Relaxed crystal structures

CuSi (Immm), relaxed in PBEsol:
{"group": "Immm", "cell": {"a": 2.512, "b": 3.605, "c": 12.075}, "sites": [["Cu", "4i", 0, 0, 0.1838], ["Si", "4i", 0, 0, 0.4008]]}
